Relaxed point defects in NiPdSi2 (P21/m)

Each is one defect in a periodic cell, named by the atoms that it adds and removes. Nearby atoms may have rearranged, and its site needn't be the most stable one. Unless it was free, the lattice is the bulk crystal's, which may come from another functional.

One interstitial C atom (CNi16Pd16Si32), relaxed in r2SCAN with the lattice free:
65
Lattice="-5.3279 -6.7893 -5.8388 5.318 -6.8688 5.9386 -5.4279 6.7814 5.8321" pbc="T T T"
Ni -5.344 -5.895 -4.046
Si -3.796 -7.631 -3.391
Si -3.751 -4.199 -3.373
Ni -5.428 -4.212 -1.816
Pd -2.748 -7.71 -1.104
Pd -2.733 -4.214 -1.139
Si -4.519 -5.914 -0.468
Si -4.542 -2.537 -0.437
Si -0.873 -0.842 0.443
Si -0.893 -11.092 0.494
Si -6.267 -4.261 0.477
Si -6.279 -0.88 0.464
Si -0.902 -7.685 0.551
Si -0.898 -4.306 0.563
Pd -2.711 0.838 1.123
Pd -8.12 0.859 1.122
Pd -2.682 -9.345 1.199
Pd -2.712 -5.943 1.193
Pd -8.111 -2.581 1.166
Pd -2.707 -2.559 1.187
Ni -5.389 -5.938 1.849
Ni -5.389 -2.591 1.837
Ni -0.016 -2.539 1.81
Ni -5.435 0.811 1.762
Ni -0.01 -9.421 1.883
Ni -0.015 -6.008 1.952
Si -3.834 -4.256 2.535
Si 1.498 -4.255 2.533
Si -3.891 -0.848 2.462
Si -3.634 2.59 2.463
Si 1.545 -7.678 2.558
Si -3.808 -7.622 2.554
Si -1.666 -9.405 3.443
Si -7.02 -2.595 3.403
Si -1.62 -2.593 3.416
Si -7.138 0.749 3.375
Si -1.656 0.842 3.369
Si -1.687 -6.014 3.471
Ni -0.114 -0.821 3.982
Ni -0.111 -7.72 4.109
Ni -5.499 -4.283 4.083
Ni -5.496 -0.831 4.081
Ni -0.1 -4.333 4.161
Ni -5.506 2.229 4.22
Pd -2.792 -0.874 4.705
Pd -2.783 2.551 4.704
Pd 2.604 -7.785 4.781
Pd -2.795 -7.747 4.788
Pd -2.762 -4.27 4.765
Pd 2.572 -4.27 4.762
Si -4.618 -6.003 5.428
Si -4.609 -2.571 5.422
Si 0.762 -2.532 5.351
Si -4.648 4.175 5.352
Si 0.789 -6.053 5.456
Si -4.591 0.716 5.561
Si -0.952 -0.733 6.214
Si -0.967 -4.234 6.467
Pd -2.789 -2.575 7.066
Pd -2.749 0.829 7.05
Ni -0.041 -2.26 7.49
C -0.123 -4.088 8.26
Si -1.408 -2.802 9.247
Si -1.687 0.755 9.312
Ni -0.159 -0.947 9.952
